Relaxed structures: Imma Zn2SnO4(001) [spinel (100)] on Pnma BaH2(001)

3 cells of Zn2SnO4(001) on 4 of BaH2(001), with [110] along [010]; the film is strained by +4.6% and −4.9% in the plane and +0.6% along its normal. The learned potential PET-MAD placed the film on the substrate, for up to three pairs of terminations. DFT then relaxed up to 6 Å on each side of the interface, with the rest of the substrate held and the rest of the film rigid, and the same atoms of each slab alone.

The interface (40 Ba, 80 H, 144 O, 36 Sn and 72 Zn atoms), relaxed in r2SCAN+rVV10:
372
Lattice="-8.2546 0 0 -4.1273 -13.4928 0 0 0 57.6" pbc="T T F"
H -7.209 -6.942 6.751
H -3.082 -6.942 6.751
H -7.209 -0.196 6.751
H -3.082 -0.196 6.751
Ba -9.281 -8.414 6.973
Ba -5.153 -8.414 6.973
Ba -5.153 -1.668 6.973
Ba -1.026 -1.668 6.973
H -9.284 -10.981 7.176
H -5.156 -10.981 7.176
H -9.284 -4.235 7.176
H -5.156 -4.235 7.176
H -7.22 -9.183 8.335
H -3.093 -9.183 8.335
H -7.22 -2.436 8.335
H -3.093 -2.436 8.335
Ba -11.348 -11.761 8.629
Ba -7.221 -11.761 8.629
Ba -7.221 -5.015 8.629
Ba -3.093 -5.015 8.629
H -9.29 -6.997 9.235
H -5.162 -6.997 9.235
H -5.162 -0.251 9.235
H -1.035 -0.251 9.235
H -9.289 -10.324 10.277
H -5.162 -10.324 10.277
H -9.289 -3.577 10.277
H -5.162 -3.577 10.277
Ba -7.222 -8.37 10.8
Ba -3.094 -8.37 10.8
Ba -7.222 -1.624 10.8
Ba -3.094 -1.624 10.8
H -11.351 -12.519 11.143
H -7.223 -12.519 11.143
H -7.223 -5.772 11.143
H -3.096 -5.772 11.143
H -9.287 -7.729 12.223
H -5.159 -7.729 12.223
H -5.159 -0.982 12.223
H -1.032 -0.982 12.223
Ba -9.287 -11.874 12.567
Ba -5.159 -11.874 12.567
Ba -9.287 -5.127 12.567
Ba -5.159 -5.127 12.567
H -7.223 -9.921 13.1
H -3.095 -9.921 13.1
H -7.223 -3.174 13.1
H -3.095 -3.174 13.1
H -11.35 -13.294 14.161
H -7.223 -13.294 14.161
H -7.223 -6.548 14.161
H -3.095 -6.548 14.161
Ba -9.287 -8.501 14.694
Ba -5.159 -8.501 14.694
Ba -5.159 -1.754 14.694
Ba -1.032 -1.754 14.694
H -9.287 -11.102 15.039
H -5.159 -11.102 15.039
H -9.287 -4.355 15.039
H -5.159 -4.355 15.039
H -7.223 -9.137 16.136
H -3.095 -9.137 16.136
H -7.223 -2.391 16.136
H -3.095 -2.391 16.136
Ba -11.35 -11.739 16.48
Ba -7.223 -11.739 16.48
Ba -7.223 -4.992 16.48
Ba -3.095 -4.992 16.48
H -9.287 -6.945 17.013
H -5.159 -6.945 17.013
H -5.159 -0.199 17.013
H -1.032 -0.199 17.013
H -9.287 -10.318 18.075
H -5.159 -10.318 18.075
H -9.287 -3.572 18.075
H -5.159 -3.572 18.075
Ba -7.223 -8.365 18.608
Ba -3.095 -8.365 18.608
Ba -7.223 -1.619 18.608
Ba -3.095 -1.619 18.608
H -11.35 -12.511 18.952
H -7.223 -12.511 18.952
H -7.223 -5.764 18.952
H -3.095 -5.764 18.952
H -9.242 -7.677 19.844
H -1.051 -0.894 19.96
H -5.224 -7.836 20.062
Ba -5.128 -11.776 20.317
H -5.183 -1.183 20.315
Ba -5.12 -5.165 20.399
Ba -9.368 -12.063 20.553
Ba -9.239 -5.157 20.568
H -7.217 -3.231 20.73
H -3.142 -9.873 20.863
H -2.978 -3.291 20.901
H -7.304 -10.083 21.128
H -3.172 -6.922 21.283
H -7.014 -12.954 21.665
H -7.199 -6.832 21.946
H -11.728 -13.425 22.073
Ba -9.431 -8.465 22.128
Ba -1.433 -1.572 22.318
Ba -5.024 -8.347 22.483
Ba -5.867 -2.134 22.8
H -9.735 -10.794 22.928
H -4.977 -10.916 22.965
H -8.72 -3.85 22.98
H -9.396 -13.178 23.313
H -9.836 -6.269 23.313
H -5.151 -4.702 23.361
Ba -7.421 -11.504 23.645
H -3.514 -2.106 23.608
H -7.254 -8.955 23.683
Ba -11.43 -12.093 24.517
H -5.947 -13.421 24.616
Ba -2.59 -4.209 24.602
H -8.041 -2.011 24.593
H -10.236 -8.87 24.696
H -4.05 -6.74 24.722
Ba -7.883 -6.837 24.863
O -6.142 -11.329 26.413
O -8.093 -4.327 26.397
Sn -8.108 -2.159 26.403
Sn -2.011 -0.004 26.432
O -8.176 -13.194 26.477
O -10.089 -11.035 26.528
Sn -10.239 -8.945 26.488
O -4.04 -8.844 26.53
O -10.174 -6.781 26.513
Sn -4.055 -6.761 26.5
O -6.042 -2.35 26.455
O -1.913 -2.076 26.453
O -8.19 -0.085 26.548
O -8.166 -9.144 26.589
O -6.101 -6.402 26.612
O -4.089 -4.636 26.632
Sn -6.078 -4.351 26.791
Sn -8.095 -11.181 26.903
Zn -5.076 -10.05 27.705
Zn -5.046 -1.042 27.696
Zn -9.213 -5.555 27.786
O -8.181 -2.132 28.479
O -1.963 -0.039 28.502
Zn -12.297 -13.445 28.624
O -10.199 -9.031 28.551
O -4.061 -6.635 28.556
Zn -1.968 -2.207 28.591
Zn -10.285 -11.146 28.742
Zn -8.203 -8.841 28.716
Zn -6.066 -6.719 28.733
Zn -3.996 -4.506 28.749
O -10.263 -13.327 28.828
O -4.029 -11.283 28.834
O -6.169 -8.854 28.842
O -6.052 -4.517 28.763
O -1.995 -4.328 28.848
O -3.99 -2.283 28.822
O -8.218 -11.083 28.85
O -8.102 -6.755 28.851
Zn -3.007 -7.832 29.695
Zn -7.185 -3.248 29.738
Zn -7.069 -12.398 29.764
O -12.305 -13.309 30.84
O -1.97 -2.322 30.848
Sn -10.239 -13.433 30.87
O -10.258 -11.326 30.879
Sn -4.055 -11.202 30.882
O -6.102 -11.061 30.918
O -4.054 -9.088 30.888
Sn -6.119 -8.954 30.879
O -8.177 -8.779 30.876
O -6.101 -6.838 30.871
Sn -8.159 -6.673 30.892
O -10.222 -6.538 30.881
O -8.17 -4.567 30.912
Sn -1.966 -4.42 30.892
O -4.022 -4.305 30.873
Sn -4.034 -2.193 30.863
O -6.099 -2.037 30.902
O -4.047 -0.098 30.912
Zn -9.205 -10.063 32.073
Zn -5.078 -5.565 32.073
Zn -0.951 -1.067 32.073
O -4.091 -11.092 32.915
O -6.065 -9.032 32.915
O -8.218 -6.595 32.915
O -1.938 -4.535 32.915
O -4.091 -2.097 32.915
O -6.065 -0.037 32.915
Zn -8.173 -13.435 33.051
Zn -6.11 -11.186 33.051
Zn -4.046 -8.937 33.051
Zn -10.237 -6.689 33.051
Zn -8.173 -4.439 33.051
Zn -6.11 -2.191 33.051
O -6.154 -13.341 33.186
O -8.13 -11.283 33.187
O -10.281 -8.844 33.186
O -4.002 -6.785 33.187
O -6.154 -4.346 33.186
O -8.13 -2.288 33.187
Zn -11.269 -12.311 34.029
Zn -7.142 -7.813 34.029
Zn -3.015 -3.316 34.029
Sn -6.111 -13.436 35.229
O -8.17 -13.302 35.22
O -6.113 -11.32 35.22
Sn -8.174 -11.187 35.229
O -10.234 -11.053 35.242
O -8.178 -9.072 35.236
Sn -10.238 -8.938 35.229
O -4.043 -8.805 35.22
O -10.241 -6.822 35.22
Sn -4.047 -6.689 35.229
O -6.107 -6.556 35.242
O -4.051 -4.574 35.236
Sn -6.111 -4.441 35.229
O -8.17 -4.307 35.22
O -6.113 -2.325 35.22
Sn -8.174 -2.192 35.229
O -1.979 -2.058 35.242
O -8.178 -0.076 35.236
Zn -5.078 -10.063 36.43
Zn -9.205 -5.565 36.43
Zn -5.078 -1.067 36.43
O -8.218 -11.092 37.272
O -10.192 -9.032 37.272
O -4.091 -6.595 37.272
O -6.065 -4.535 37.272
O -8.218 -2.097 37.272
O -1.938 -0.037 37.272
Zn -12.3 -13.435 37.407
Zn -10.237 -11.186 37.408
Zn -8.173 -8.937 37.407
Zn -6.11 -6.689 37.408
Zn -4.046 -4.439 37.407
Zn -1.983 -2.191 37.408
O -10.281 -13.341 37.542
O -4.002 -11.283 37.543
O -6.154 -8.844 37.542
O -8.13 -6.785 37.543
O -2.026 -4.346 37.542
O -4.002 -2.288 37.543
Zn -7.142 -12.311 38.386
Zn -3.015 -7.813 38.386
Zn -7.142 -3.316 38.386
Sn -10.238 -13.436 39.585
O -12.298 -13.302 39.576
O -10.241 -11.32 39.576
Sn -4.047 -11.187 39.586
O -6.107 -11.053 39.598
O -4.051 -9.072 39.593
Sn -6.111 -8.938 39.585
O -8.17 -8.805 39.576
O -6.113 -6.822 39.576
Sn -8.174 -6.689 39.586
O -10.234 -6.556 39.598
O -8.178 -4.574 39.593
Sn -1.983 -4.441 39.585
O -4.043 -4.307 39.576
O -1.986 -2.325 39.576
Sn -4.047 -2.192 39.586
O -6.107 -2.058 39.598
O -4.051 -0.076 39.593
Zn -9.205 -10.063 40.786
Zn -5.078 -5.565 40.786
Zn -0.951 -1.067 40.786
O -4.091 -11.092 41.628
O -6.065 -9.032 41.629
O -8.218 -6.595 41.628
O -1.938 -4.535 41.629
O -4.091 -2.097 41.628
O -6.065 -0.037 41.629
Zn -8.173 -13.435 41.764
Zn -6.11 -11.187 41.765
Zn -4.046 -8.937 41.764
Zn -10.237 -6.689 41.765
Zn -8.173 -4.439 41.764
Zn -6.11 -2.191 41.765
O -6.154 -13.341 41.899
O -8.13 -11.283 41.9
O -10.281 -8.844 41.899
O -4.002 -6.785 41.9
O -6.154 -4.346 41.899
O -8.13 -2.288 41.9
Zn -11.269 -12.311 42.743
Zn -7.142 -7.813 42.743
Zn -3.015 -3.316 42.743
Sn -6.111 -13.436 43.942
O -8.17 -13.302 43.933
O -6.113 -11.32 43.933
Sn -8.174 -11.187 43.943
O -8.178 -9.072 43.949
Sn -10.238 -8.938 43.942
O -4.043 -8.805 43.933
O -10.241 -6.822 43.933
Sn -4.047 -6.689 43.943
O -4.051 -4.574 43.949
Sn -6.111 -4.441 43.942
O -8.17 -4.307 43.933
O -6.113 -2.325 43.933
Sn -8.174 -2.192 43.943
O -8.178 -0.076 43.949
O -10.234 -11.053 43.955
O -6.107 -6.556 43.955
O -1.979 -2.058 43.955
Zn -5.078 -10.063 45.143
Zn -9.205 -5.565 45.143
Zn -5.078 -1.067 45.143
O -8.218 -11.092 45.985
O -10.192 -9.032 45.985
O -4.091 -6.595 45.985
O -6.065 -4.535 45.985
O -8.218 -2.097 45.985
O -1.938 -0.037 45.985
Zn -12.3 -13.435 46.121
Zn -10.237 -11.187 46.121
Zn -8.173 -8.937 46.121
Zn -6.11 -6.689 46.121
Zn -4.046 -4.439 46.121
Zn -1.983 -2.191 46.121
O -10.284 -13.333 46.224
O -4 -11.288 46.225
O -6.156 -8.836 46.224
O -8.128 -6.791 46.225
O -2.029 -4.338 46.224
O -4 -2.293 46.225
Zn -7.143 -12.313 47.084
Zn -3.016 -7.816 47.084
Zn -7.143 -3.318 47.084
Sn -10.223 -13.45 48.262
O -12.267 -13.273 48.328
O -10.27 -11.351 48.324
Sn -4.062 -11.176 48.261
O -6.104 -11.041 48.265
O -4.053 -9.087 48.27
Sn -6.095 -8.952 48.262
O -8.139 -8.775 48.328
O -6.143 -6.853 48.324
Sn -8.189 -6.678 48.261
O -10.232 -6.543 48.265
O -8.18 -4.589 48.27
Sn -1.968 -4.455 48.262
O -4.012 -4.278 48.328
O -2.016 -2.356 48.324
Sn -4.062 -2.18 48.261
O -6.104 -2.046 48.265
O -4.053 -0.092 48.27
Zn -9.213 -10.074 49.676
Zn -5.085 -5.577 49.676
Zn -0.958 -1.079 49.676
Zn -8.034 -13.306 50.443
Zn -6.254 -11.323 50.431
O -4.169 -11.008 50.377
O -5.998 -9.126 50.379
Zn -3.906 -8.809 50.443
Zn -2.126 -6.825 50.431
O -8.296 -6.51 50.377
O -1.871 -4.629 50.379
Zn -8.034 -4.311 50.443
Zn -6.254 -2.328 50.431
O -4.169 -2.013 50.377
O -5.998 -0.131 50.379
O -6.112 -13.284 50.59
O -8.168 -11.348 50.592
O -10.24 -8.786 50.59
O -4.04 -6.85 50.592
O -6.112 -4.289 50.59
O -8.168 -2.352 50.592
Zn -11.308 -12.345 50.847
Zn -7.18 -7.848 50.847
Zn -3.053 -3.35 50.847

The strained slab of Imma Zn2SnO4(001) [spinel (100)] alone (144 O, 36 Sn and 72 Zn atoms), relaxed in r2SCAN+rVV10:
252
Lattice="-8.2546 0 0 -4.1273 -13.4928 0 0 0 38.4" pbc="T T F"
O -8.144 -13.256 7.016
O -6.181 -11.372 7.016
O -4.017 -8.758 7.015
O -10.309 -6.875 7.016
O -8.145 -4.26 7.016
O -6.182 -2.377 7.016
O -10.202 -10.972 7.069
O -8.251 -9.158 7.07
O -6.075 -6.474 7.069
O -4.124 -4.661 7.07
O -1.948 -1.977 7.069
O -8.251 -0.163 7.07
Sn -6.13 -13.426 7.227
Sn -8.196 -11.201 7.228
Sn -10.257 -8.929 7.227
Sn -4.069 -6.704 7.228
Sn -6.13 -4.431 7.228
Sn -8.197 -2.206 7.228
Zn -5.099 -10.065 8.184
Zn -9.227 -5.567 8.184
Zn -5.1 -1.07 8.184
Zn -12.297 -13.422 9.243
Zn -10.284 -11.206 9.244
O -8.241 -11.103 9.231
O -10.212 -9.027 9.231
Zn -8.17 -8.924 9.243
Zn -6.157 -6.708 9.244
O -4.114 -6.606 9.232
O -6.085 -4.529 9.231
Zn -4.043 -4.426 9.243
Zn -2.029 -2.21 9.244
O -8.242 -2.108 9.231
O -1.958 -0.032 9.231
O -10.284 -13.357 9.371
O -4.043 -11.271 9.371
O -6.156 -8.859 9.371
O -8.17 -6.773 9.371
O -2.029 -4.361 9.371
O -4.043 -2.275 9.371
Zn -7.163 -12.314 10.324
Zn -3.036 -7.816 10.324
Zn -7.163 -3.318 10.324
Sn -10.259 -13.437 11.426
O -12.315 -13.295 11.411
O -10.267 -11.332 11.411
Sn -4.068 -11.19 11.425
Sn -6.131 -8.939 11.426
O -8.188 -8.797 11.411
O -6.139 -6.835 11.411
Sn -8.195 -6.693 11.425
Sn -2.004 -4.442 11.426
O -4.06 -4.3 11.411
O -2.012 -2.337 11.411
Sn -4.068 -2.195 11.425
O -6.123 -11.042 11.461
O -4.077 -9.087 11.461
O -10.25 -6.544 11.461
O -8.204 -4.59 11.461
O -6.123 -2.047 11.461
O -4.077 -0.092 11.461
Zn -9.227 -10.065 12.622
Zn -5.1 -5.567 12.622
Zn -0.972 -1.069 12.622
O -4.113 -11.095 13.464
O -6.087 -9.034 13.464
O -8.24 -6.597 13.464
O -1.96 -4.537 13.464
O -4.113 -2.099 13.464
O -6.087 -0.039 13.464
Zn -8.195 -13.437 13.6
Zn -6.132 -11.188 13.6
Zn -4.068 -8.939 13.6
Zn -10.259 -6.691 13.6
Zn -8.195 -4.441 13.6
Zn -6.132 -2.193 13.6
O -6.176 -13.343 13.735
O -8.152 -11.285 13.736
O -10.303 -8.845 13.735
O -4.024 -6.787 13.736
O -6.176 -4.348 13.735
O -8.152 -2.29 13.736
Zn -11.291 -12.313 14.578
Zn -7.164 -7.815 14.578
Zn -3.037 -3.318 14.578
Sn -6.133 -13.438 15.778
O -8.192 -13.304 15.768
O -6.135 -11.322 15.769
Sn -8.196 -11.189 15.778
O -10.256 -11.055 15.79
O -8.2 -9.073 15.785
Sn -10.26 -8.941 15.778
O -4.065 -8.807 15.768
O -10.263 -6.824 15.769
Sn -4.069 -6.691 15.778
O -6.128 -6.558 15.79
O -4.073 -4.576 15.785
Sn -6.133 -4.443 15.778
O -8.192 -4.309 15.768
O -6.135 -2.326 15.769
Sn -8.196 -2.194 15.778
O -2.001 -2.06 15.79
O -8.2 -0.078 15.785
Zn -5.1 -10.065 16.978
Zn -9.227 -5.567 16.978
Zn -5.1 -1.069 16.978
O -8.24 -11.095 17.82
O -10.214 -9.034 17.821
O -4.113 -6.597 17.82
O -6.087 -4.537 17.821
O -8.24 -2.099 17.82
O -1.96 -0.039 17.821
Zn -12.322 -13.437 17.956
Zn -10.259 -11.188 17.957
Zn -8.195 -8.939 17.956
Zn -6.132 -6.691 17.957
Zn -4.068 -4.441 17.956
Zn -2.004 -2.193 17.957
O -10.303 -13.343 18.091
O -4.024 -11.285 18.092
O -6.176 -8.845 18.091
O -8.152 -6.787 18.092
O -2.048 -4.348 18.091
O -4.024 -2.29 18.092
Zn -7.164 -12.313 18.935
Zn -3.036 -7.815 18.935
Zn -7.164 -3.318 18.935
Sn -10.26 -13.438 20.134
O -12.319 -13.304 20.125
O -10.263 -11.322 20.125
Sn -4.069 -11.189 20.135
O -6.128 -11.055 20.147
O -4.073 -9.073 20.141
Sn -6.132 -8.941 20.134
O -8.192 -8.807 20.125
O -6.135 -6.824 20.125
Sn -8.196 -6.691 20.135
O -10.256 -6.558 20.147
O -8.2 -4.576 20.141
Sn -2.005 -4.443 20.134
O -4.065 -4.309 20.125
O -2.008 -2.326 20.125
Sn -4.069 -2.194 20.135
O -6.128 -2.06 20.147
O -4.073 -0.078 20.141
Zn -9.227 -10.065 21.335
Zn -5.1 -5.567 21.335
Zn -0.972 -1.069 21.335
O -4.113 -11.095 22.177
O -6.087 -9.034 22.177
O -8.24 -6.597 22.177
O -1.96 -4.537 22.177
O -4.113 -2.099 22.177
O -6.087 -0.039 22.177
Zn -8.195 -13.437 22.313
Zn -6.132 -11.189 22.314
Zn -4.068 -8.939 22.313
Zn -10.259 -6.691 22.314
Zn -8.195 -4.441 22.313
Zn -6.132 -2.193 22.314
O -6.176 -13.343 22.448
O -8.152 -11.285 22.449
O -10.303 -8.845 22.448
O -4.024 -6.787 22.449
O -6.176 -4.348 22.448
O -8.152 -2.29 22.449
Zn -11.291 -12.313 23.292
Zn -7.164 -7.815 23.292
Zn -3.037 -3.318 23.292
Sn -6.133 -13.438 24.491
O -8.192 -13.304 24.482
O -6.135 -11.322 24.482
Sn -8.196 -11.189 24.491
O -10.256 -11.055 24.504
O -8.2 -9.073 24.498
Sn -10.26 -8.941 24.491
O -4.065 -8.807 24.482
O -10.263 -6.824 24.482
Sn -4.069 -6.691 24.491
O -6.128 -6.558 24.504
O -4.073 -4.576 24.498
Sn -6.133 -4.443 24.491
O -8.192 -4.309 24.482
O -6.135 -2.326 24.482
Sn -8.196 -2.194 24.491
O -2.001 -2.06 24.504
O -8.2 -0.078 24.498
Zn -5.1 -10.065 25.692
Zn -9.227 -5.567 25.692
Zn -5.1 -1.069 25.692
O -8.24 -11.095 26.534
O -10.214 -9.034 26.534
O -4.113 -6.597 26.534
O -6.087 -4.537 26.534
O -8.24 -2.099 26.534
O -1.96 -0.039 26.534
Zn -12.322 -13.437 26.67
Zn -10.259 -11.189 26.67
Zn -8.195 -8.939 26.67
Zn -6.132 -6.691 26.67
Zn -4.068 -4.441 26.67
Zn -2.004 -2.193 26.67
O -10.305 -13.335 26.773
O -4.022 -11.29 26.774
O -6.178 -8.838 26.773
O -8.149 -6.793 26.774
O -2.051 -4.34 26.773
O -4.022 -2.295 26.774
Zn -7.165 -12.315 27.633
Zn -3.038 -7.818 27.633
Zn -7.165 -3.32 27.633
Sn -10.245 -13.452 28.811
Sn -4.084 -11.178 28.81
O -6.126 -11.043 28.814
O -4.075 -9.089 28.819
Sn -6.117 -8.954 28.811
Sn -8.211 -6.68 28.81
O -10.254 -6.545 28.814
O -8.202 -4.591 28.819
Sn -1.99 -4.457 28.811
Sn -4.084 -2.183 28.81
O -6.126 -2.048 28.814
O -4.075 -0.094 28.819
O -12.289 -13.275 28.877
O -10.292 -11.353 28.873
O -8.161 -8.777 28.877
O -6.165 -6.855 28.873
O -4.034 -4.28 28.877
O -2.038 -2.358 28.873
Zn -9.234 -10.076 30.225
Zn -5.107 -5.579 30.225
Zn -0.98 -1.081 30.225
O -4.191 -11.01 30.925
O -6.02 -9.128 30.928
O -8.318 -6.512 30.925
O -1.893 -4.631 30.928
O -4.191 -2.015 30.925
O -6.02 -0.133 30.928
Zn -8.056 -13.308 30.992
Zn -6.275 -11.325 30.98
Zn -3.928 -8.811 30.992
Zn -2.148 -6.827 30.98
Zn -8.056 -4.313 30.992
Zn -6.276 -2.33 30.98
O -6.134 -13.286 31.139
O -8.189 -11.35 31.141
O -10.262 -8.788 31.139
O -4.062 -6.852 31.141
O -6.134 -4.29 31.139
O -8.189 -2.354 31.141
Zn -11.33 -12.347 31.396
Zn -7.202 -7.85 31.396
Zn -3.075 -3.352 31.396
